Relaxed crystal structures

CsKGeO3 (C2/m), relaxed in r2SCAN:
{"group": "C2/m", "cell": {"a": 11.729, "b": 6.147, "c": 8.446, "beta": 129.44}, "sites": [["Cs", "4i", 0.1903, 0, 0.7955], ["K", "4i", 0.4379, 0, 0.6624], ["Ge", "4i", 0.128, 0, 0.1921], ["O", "4g", 0, 0.2086, 0], ["O", "4i", 0.1303, 0, 0.397], ["O", "4i", 0.2958, 0, 0.2451]]}

Li2GeO3 (C2/m), relaxed in r2SCAN:
{"group": "C2/m", "cell": {"a": 4.943, "b": 8.544, "c": 5.043, "beta": 109.39}, "sites": [["Ge", "4g", 0, 0.1674, 0], ["Li", "2b", 0, 0.5, 0], ["Li", "2c", 0, 0, 0.5], ["Li", "4h", 0, 0.6602, 0.5], ["O", "4i", 0.2142, 0, 0.2245], ["O", "8j", 0.2558, 0.3198, 0.222]]}

Li2GeO3 (C2/m), relaxed in PBE0:
{"group": "C2/m", "cell": {"a": 4.938, "b": 8.534, "c": 5.044, "beta": 109.39}, "sites": [["Ge", "4g", 0, 0.1673, 0], ["Li", "2b", 0, 0.5, 0], ["Li", "2c", 0, 0, 0.5], ["Li", "4h", 0, 0.6607, 0.5], ["O", "4i", 0.213, 0, 0.2238], ["O", "8j", 0.2559, 0.3194, 0.2208]]}

Li2GeO3 (Cmc21), relaxed in PBE0:
{"group": "Cmc2_1", "cell": {"a": 9.601, "b": 5.461, "c": 4.859}, "sites": [["Li", "8b", 0.1766, 0.3436, 0], ["Ge", "4a", 0, 0.1786, 0.4888], ["O", "8b", 0.1527, 0.3181, 0.3963], ["O", "4a", 0, 0.1325, 0.8578]]}

Li3GaGeO5 (C2/m), relaxed in r2SCAN:
{"group": "C2/m", "cell": {"a": 4.99, "b": 14.37, "c": 5.047, "beta": 108.85}, "sites": [["Ge", "4g", 0, 0.0979, 0], ["Ga", "4g", 0, 0.304, 0], ["Li", "2b", 0, 0.5, 0], ["Li", "2c", 0, 0, 0.5], ["Li", "4h", 0, 0.1963, 0.5], ["Li", "4h", 0, 0.4053, 0.5], ["O", "4i", 0.2182, 0, 0.2248], ["O", "8j", 0.2363, 0.1958, 0.2225], ["O", "8j", 0.2624, 0.3951, 0.2231]]}

Li2MgGeO4 (P4122), relaxed in r2SCAN:
{"group": "P4_122", "cell": {"a": 5.834, "c": 8.2}, "sites": [["Mg", "4a", 0, 0.2509, 0], ["Ge", "4b", 0.5, 0.2474, 0], ["Li", "4a", 0, 0.756, 0], ["Li", "4b", 0.5, 0.758, 0], ["O", "8d", 0.2678, 0.0263, 0.0025], ["O", "8d", 0.2675, 0.4884, -0.0166]]}

Li6SnGe2O9 (C2/m), relaxed in r2SCAN:
{"group": "C2/m", "cell": {"a": 5.058, "b": 26.391, "c": 5.095, "beta": 109.21}, "sites": [["Ge", "4g", 0, 0.054, 0], ["Ge", "4g", 0, 0.2758, 0], ["Sn", "4g", 0, 0.3886, 0], ["Li", "2b", 0, 0.5, 0], ["Li", "4g", 0, 0.1676, 0], ["Li", "2c", 0, 0, 0.5], ["Li", "4h", 0, 0.1089, 0.5], ["Li", "4h", 0, 0.219, 0.5], ["Li", "4h", 0, 0.3262, 0.5], ["Li", "4h", 0, 0.4483, 0.5], ["O", "4i", 0.2159, 0, 0.2197], ["O", "8j", 0.237, 0.1046, 0.2305], ["O", "8j", 0.2558, 0.2267, 0.2179], ["O", "8j", 0.2164, 0.3286, 0.2326], ["O", "8j", 0.2672, 0.443, 0.2278]]}

Li6SnGe2O9 (C2), relaxed in r2SCAN:
{"group": "C2", "cell": {"a": 15.207, "b": 8.79, "c": 5.1, "beta": 109.37}, "sites": [["Sn", "4c", 0.3331, 0.1667, -0.0037], ["Ge", "2a", 0, 0.1681, 0], ["Ge", "2a", 0, 0.8415, 0], ["Ge", "4c", 0.3368, 0.829, 0.0003], ["Li", "2a", 0, 0.4967, 0], ["Li", "4c", 0.3358, 0.5033, -0.0002], ["Li", "2b", 0, 0.0026, 0.5], ["Li", "2b", 0, 0.339, 0.5], ["Li", "2b", 0, 0.6712, 0.5], ["Li", "4c", 0.3338, -0.021, 0.4953], ["Li", "4c", 0.3346, 0.3451, 0.4909], ["Li", "4c", 0.3358, 0.6623, 0.5147], ["O", "4c", 0.0705, 0.0047, 0.2218], ["O", "4c", 0.4086, 0.9901, 0.2289], ["O", "4c", 0.7378, 0.9863, 0.2344], ["O", "4c", 0.0831, 0.3188, 0.2184], ["O", "4c", 0.421, 0.3329, 0.2238], ["O", "4c", 0.7607, 0.324, 0.2309], ["O", "4c", 0.0794, 0.6915, 0.233], ["O", "4c", 0.42, 0.68, 0.2186], ["O", "4c", 0.7448, 0.6801, 0.2269]]}

Li6SnGe2O9 (C2), relaxed in r2SCAN:
{"group": "C2", "cell": {"a": 15.225, "b": 8.777, "c": 5.875, "beta": 125}, "sites": [["Sn", "4c", 0.3337, 0.1667, 0.0025], ["Ge", "2a", 0, 0.1664, 0], ["Ge", "2a", 0, 0.8397, 0], ["Ge", "4c", 0.3362, 0.8287, -0.0033], ["Li", "2a", 0, 0.4963, 0], ["Li", "4c", 0.3346, 0.5023, -0.0026], ["Li", "2b", 0, 0.4754, 0.5], ["Li", "2b", 0, 0.847, 0.5], ["Li", "2b", 0, 0.1584, 0.5], ["Li", "4c", 0.1675, 0.9903, 0.4918], ["Li", "4c", 0.1588, 0.3396, 0.4911], ["Li", "4c", 0.161, 0.6666, 0.488], ["O", "4c", 0.0031, 0.0029, 0.2213], ["O", "4c", 0.6671, 0.9905, 0.23], ["O", "4c", 0.3411, 0.9858, 0.2346], ["O", "4c", 0.9891, 0.3179, 0.2176], ["O", "4c", 0.6529, 0.3308, 0.2239], ["O", "4c", 0.3168, 0.3258, 0.2309], ["O", "4c", 0.9977, 0.6899, 0.2325], ["O", "4c", 0.653, 0.6797, 0.2214], ["O", "4c", 0.3305, 0.6795, 0.2237]]}

Li6SnGe2O9 (Cmc21), relaxed in r2SCAN:
{"group": "Cmc2_1", "cell": {"a": 9.734, "b": 5.515, "c": 14.8}, "sites": [["Sn", "4a", 0, 0.1907, 0.1637], ["Ge", "4a", 0, 0.1866, 0.4966], ["Ge", "4a", 0, 0.1752, 0.8374], ["Li", "8b", 0.1843, 0.3508, 0.0018], ["Li", "8b", 0.1778, 0.3482, 0.337], ["Li", "8b", 0.1722, 0.3273, 0.67], ["O", "8b", 0.1693, 0.3433, 0.1321], ["O", "8b", 0.1521, 0.3191, 0.4648], ["O", "8b", 0.1503, 0.3124, 0.8032], ["O", "4a", 0, 0.1365, 0.298], ["O", "4a", 0, 0.1528, 0.6183], ["O", "4a", 0, 0.1313, 0.9597]]}
